Relaxed structures: P-3m1 Ni2In3(10-10) on P63/mmc Ru(10-10)

1 cell of Ni2In3(10-10) on 2 of Ru(10-10), with [1-210] along [0001]; the film is strained by +2.5% and −2.5% in the plane and +0.4% along its normal. The learned potential PET-MAD placed the film on the substrate, for up to three pairs of terminations. DFT then relaxed up to 6 Å on each side of the interface, with the rest of the substrate held and the rest of the film rigid, and the same atoms of each slab alone.

The interface (12 In, 8 Ni and 20 Ru atoms), relaxed in r2SCAN+rVV10:
40
Lattice="0 4.2669 0 -5.3983 0 0 0 0 38.4" pbc="T T F"
Ru -5.397 3.196 6.551
Ru -2.698 3.196 6.551
Ru -4.047 1.063 7.213
Ru -1.348 1.063 7.213
Ru -4.05 3.199 8.737
Ru -1.35 3.199 8.737
Ru -2.699 1.065 9.506
Ru 0 1.065 9.506
Ru -2.7 3.2 11.091
Ru -0.001 3.2 11.091
Ru -1.351 1.066 11.841
Ru -4.048 1.066 11.852
Ru -4.048 3.199 13.436
Ru -1.343 3.199 13.433
Ru -2.698 1.066 14.193
Ru -0.002 1.066 14.191
Ru -2.655 3.199 15.692
Ru -0.029 3.199 15.708
Ru -4.036 1.066 16.456
Ru -1.371 1.066 16.494
Ni -1.308 3.199 17.948
In -3.937 3.199 18.146
Ni -2.759 1.065 19.025
In -0.177 1.065 19.152
In -1.994 3.199 20.446
In -3.905 1.066 21.638
Ni -1.232 1.065 21.706
Ni -2.775 3.203 22.925
In -0.098 3.198 22.956
In -2 1.062 24.209
In -3.9 3.198 25.459
Ni -1.226 3.191 25.492
Ni -2.78 1.063 26.707
In -0.106 1.063 26.74
In -1.968 3.197 28.005
In -3.926 1.064 29.196
Ni -1.231 1.065 29.307
Ni -2.743 3.198 30.506
In -0.068 3.197 30.626
In -2.315 1.064 31.842

The strained slab of P-3m1 Ni2In3(10-10) alone (12 In and 8 Ni atoms), relaxed in r2SCAN+rVV10:
20
Lattice="0 4.2669 0 -5.3983 0 0 0 0 28" pbc="T T F"
In -3.776 3.197 7.053
Ni -1.159 3.197 7.25
Ni -2.69 1.063 8.24
In -0.068 1.063 8.181
In -1.973 3.196 9.617
In -3.894 1.064 10.751
Ni -1.196 1.063 10.861
Ni -2.76 3.201 12.069
In -0.084 3.196 12.101
In -1.985 1.061 13.353
In -3.885 3.196 14.603
Ni -1.211 3.19 14.636
Ni -2.765 1.062 15.852
In -0.091 1.061 15.885
In -1.953 3.195 17.15
In -3.912 1.062 18.34
Ni -1.216 1.063 18.451
Ni -2.728 3.196 19.651
In -0.053 3.195 19.771
In -2.3 1.062 20.987

The interface (12 In, 8 Ni and 20 Ru atoms), relaxed in r2SCAN+rVV10:
40
Lattice="0 4.2669 0 -5.3983 0 0 0 0 38.4" pbc="T T F"
Ru -5.397 3.196 6.52
Ru -2.698 3.196 6.52
Ru -4.047 1.063 7.182
Ru -1.348 1.063 7.182
Ru -4.05 3.199 8.706
Ru -1.35 3.199 8.706
Ru -2.699 1.065 9.475
Ru 0 1.065 9.475
Ru -2.7 3.2 11.06
Ru -0.001 3.2 11.06
Ru -4.052 1.066 11.826
Ru -1.35 1.066 11.812
Ru -4.058 3.199 13.411
Ru -1.328 3.199 13.396
Ru -2.697 1.065 14.148
Ru -0.005 1.066 14.193
Ru -2.655 3.199 15.584
Ru -0.018 3.199 15.716
Ru -4.052 1.065 16.466
Ru -1.387 1.065 16.52
In -3.319 3.197 18.078
In -5.39 1.063 18.987
Ni -2.638 1.064 19.235
Ni -4.204 3.196 20.485
In -1.483 3.197 20.521
In -3.441 1.063 21.716
In -5.328 3.197 22.993
Ni -2.669 3.196 23.008
Ni -4.206 1.066 24.229
In -1.529 1.061 24.26
In -3.43 3.193 25.513
In -5.331 1.062 26.763
Ni -2.656 1.055 26.796
Ni -4.226 3.195 28.007
In -1.521 3.193 28.111
In -3.42 1.062 29.255
Ni -2.708 3.195 30.638
In -5.34 3.193 30.679
Ni -4.25 1.06 31.602
In -1.639 1.061 31.846

The strained slab of P-3m1 Ni2In3(10-10) alone (12 In and 8 Ni atoms), relaxed in r2SCAN+rVV10:
20
Lattice="0 4.2669 0 -5.3983 0 0 0 0 28" pbc="T T F"
In -3.082 3.192 7.055
In -5.392 1.058 8.27
Ni -2.709 1.058 8.345
Ni -4.229 3.191 9.541
In -1.531 3.191 9.695
In -3.471 1.058 10.837
In -5.332 3.192 12.121
Ni -2.678 3.191 12.152
Ni -4.224 1.062 13.367
In -1.547 1.057 13.399
In -3.449 3.188 14.652
In -5.349 1.057 15.902
Ni -2.675 1.05 15.935
Ni -4.244 3.19 17.146
In -1.539 3.188 17.25
In -3.438 1.057 18.394
In -5.358 3.188 19.818
Ni -2.726 3.19 19.777
Ni -4.268 1.056 20.741
In -1.657 1.057 20.985
